Relaxed surfaces of BaNb4O6 (P4/mmm)

Miller indices refer to the conventional cell with roughly a = 4.2 Å, c = 8.3 Å. A slab's termination, or an adsorbate's site, needn't be the most stable one. Unless it was free, the lattice is the bulk crystal's, which may come from another functional.

A (001) slab (2 Ba, 8 Nb and 12 O atoms), relaxed in r2SCAN with the first 11 atoms held:
22
Lattice="4.1925 0 0 0 4.1925 0 0 0 30.2338" pbc="T T F"
O 2.096 2.096 6.663
Ba 0 0 6.794
O 2.096 0 8.629
O 0 2.096 8.629
Nb 2.096 2.096 8.709
O 0 0 10.758
Nb 2.096 0 10.758
Nb 0 2.096 10.758
Nb 2.096 2.096 12.782
O 2.096 0 12.869
O 0 2.096 12.869
Ba 0 0 14.877
O 2.096 2.096 14.858
O 2.096 0 16.855
O 0 2.096 16.855
Nb 2.096 2.096 16.933
O 0 0 18.932
Nb 2.096 0 18.995
Nb 0 2.096 18.995
Nb 2.096 2.096 20.943
O 2.096 0 21.045
O 0 2.096 21.045

A (001) slab with CO added as an adsorbate (8 Ba, 1 C, 32 Nb and 49 O atoms), relaxed in r2SCAN with the first 44 atoms held:
90
Lattice="8.385 0 0 0 8.385 0 0 0 30.2338" pbc="T T F"
O 2.096 2.096 6.663
O 6.289 2.096 6.663
O 2.096 6.289 6.663
O 6.289 6.289 6.663
Ba 0 0 6.794
Ba 4.193 0 6.794
Ba 0 4.193 6.794
Ba 4.193 4.193 6.794
O 2.096 0 8.629
O 6.289 0 8.629
O 0 2.096 8.629
O 4.193 2.096 8.629
O 2.096 4.193 8.629
O 6.289 4.193 8.629
O 0 6.289 8.629
O 4.193 6.289 8.629
Nb 2.096 2.096 8.709
Nb 6.289 2.096 8.709
Nb 2.096 6.289 8.709
Nb 6.289 6.289 8.709
O 0 0 10.758
Nb 2.096 0 10.758
O 4.193 0 10.758
Nb 6.289 0 10.758
Nb 0 2.096 10.758
Nb 4.193 2.096 10.758
O 0 4.193 10.758
Nb 2.096 4.193 10.758
O 4.193 4.193 10.758
Nb 6.289 4.193 10.758
Nb 0 6.289 10.758
Nb 4.193 6.289 10.758
Nb 2.096 2.096 12.782
Nb 6.289 2.096 12.782
Nb 2.096 6.289 12.782
Nb 6.289 6.289 12.782
O 2.096 0 12.869
O 6.289 0 12.869
O 0 2.096 12.869
O 4.193 2.096 12.869
O 2.096 4.193 12.869
O 6.289 4.193 12.869
O 0 6.289 12.869
O 4.193 6.289 12.869
Ba 4.196 0.002 14.873
Ba 8.383 0.003 14.873
O 2.098 2.096 14.857
O 6.29 2.096 14.852
Ba 4.196 4.19 14.873
Ba 8.383 4.19 14.873
O 2.097 6.289 14.858
O 6.29 6.289 14.857
O 2.098 0 16.855
O 6.291 0.003 16.855
Nb 2.098 2.096 16.938
O 4.197 2.096 16.856
Nb 6.291 2.096 16.94
O 8.384 2.096 16.855
O 2.098 4.193 16.855
O 6.291 4.19 16.855
O 0.002 6.289 16.856
Nb 2.098 6.289 16.93
O 4.194 6.289 16.855
Nb 6.291 6.289 16.938
O 0.001 0.001 18.934
O 4.196 0.001 18.935
O 0.001 4.191 18.934
O 4.196 4.191 18.935
Nb 2.099 0.001 18.996
Nb 0.008 2.096 18.995
Nb 4.189 2.096 18.996
Nb 2.099 4.192 18.996
Nb 6.291 4.199 18.995
Nb 0.002 6.289 18.996
Nb 4.195 6.289 18.996
Nb 6.291 8.379 18.995
O 0.037 2.096 21.032
Nb 2.1 2.096 20.958
O 4.162 2.096 21.034
Nb 6.292 2.096 21.032
O 2.099 4.196 21.044
O 6.291 4.226 21.033
O 0.006 6.289 21.044
Nb 2.099 6.289 20.951
O 4.191 6.289 21.044
Nb 6.291 6.289 20.958
O 2.099 8.381 21.044
O 6.291 8.352 21.033
C 6.31 2.096 23.195
O 6.325 2.096 24.337

A (001) slab with CO added as an adsorbate (8 Ba, 1 C, 32 Nb and 49 O atoms), relaxed in r2SCAN with the first 44 atoms held:
90
Lattice="8.385 0 0 0 8.385 0 0 0 30.2338" pbc="T T F"
O 2.096 0 6.68
O 6.289 0 6.68
O 0 2.096 6.68
O 4.193 2.096 6.68
O 2.096 4.193 6.68
O 6.289 4.193 6.68
O 0 6.289 6.68
O 4.193 6.289 6.68
Nb 2.096 2.096 6.782
Nb 6.289 2.096 6.782
Nb 2.096 6.289 6.782
Nb 6.289 6.289 6.782
Nb 2.096 0 8.731
Nb 6.289 0 8.731
Nb 0 2.096 8.731
Nb 4.193 2.096 8.731
Nb 2.096 4.193 8.731
Nb 6.289 4.193 8.731
Nb 0 6.289 8.731
Nb 4.193 6.289 8.731
O 0 0 8.793
O 4.193 0 8.793
O 0 4.193 8.793
O 4.193 4.193 8.793
Nb 2.096 2.096 10.785
Nb 6.289 2.096 10.785
Nb 2.096 6.289 10.785
Nb 6.289 6.289 10.785
O 2.096 0 10.872
O 6.289 0 10.872
O 0 2.096 10.872
O 4.193 2.096 10.872
O 2.096 4.193 10.872
O 6.289 4.193 10.872
O 0 6.289 10.872
O 4.193 6.289 10.872
Ba 0 0 12.869
Ba 4.193 0 12.869
O 2.096 2.096 12.869
O 6.289 2.096 12.869
Ba 0 4.193 12.869
Ba 4.193 4.193 12.869
O 2.096 6.289 12.869
O 6.289 6.289 12.869
O 2.094 0 14.855
O 6.291 0 14.859
O 0.001 2.098 14.879
Nb 2.095 2.098 14.949
O 4.192 2.099 14.86
Nb 6.291 2.097 14.947
O 2.094 4.192 14.881
O 6.29 4.192 14.858
O 0 6.286 14.857
Nb 2.096 6.286 14.945
O 4.192 6.286 14.858
Nb 6.289 6.289 14.944
Nb 2.096 -0.001 16.962
O 8.384 0.001 16.974
Nb 0.004 2.098 16.993
Nb 4.191 2.097 16.969
O 0 4.193 16.982
Nb 2.095 4.189 16.995
O 4.191 4.193 16.977
Nb 6.287 4.195 16.964
Nb 4.194 6.289 16.963
Nb 8.383 6.29 16.962
O 4.194 8.384 16.969
Nb 6.289 8.384 16.965
Nb 2.11 2.076 18.948
Nb 6.287 2.109 19.041
Nb 2.087 6.29 19.036
Nb 6.287 6.293 19
O 6.29 0.005 19.094
O 0.012 2.092 19.13
O 4.191 2.092 19.077
O 2.099 4.175 19.142
O 6.285 4.202 19.089
O 4.189 6.29 19.091
O 8.378 6.292 19.088
O 2.1 8.384 19.064
Ba 0.008 0.044 21.026
O 6.221 2.119 21.036
Ba 4.172 4.213 21.032
O 2.083 6.374 21.031
Ba 4.285 8.291 20.982
Ba 8.229 4.362 21.079
O 6.278 6.287 21.066
O 2.362 1.76 21.205
C 1.578 2.31 22.168
O 2.047 3.366 22.672
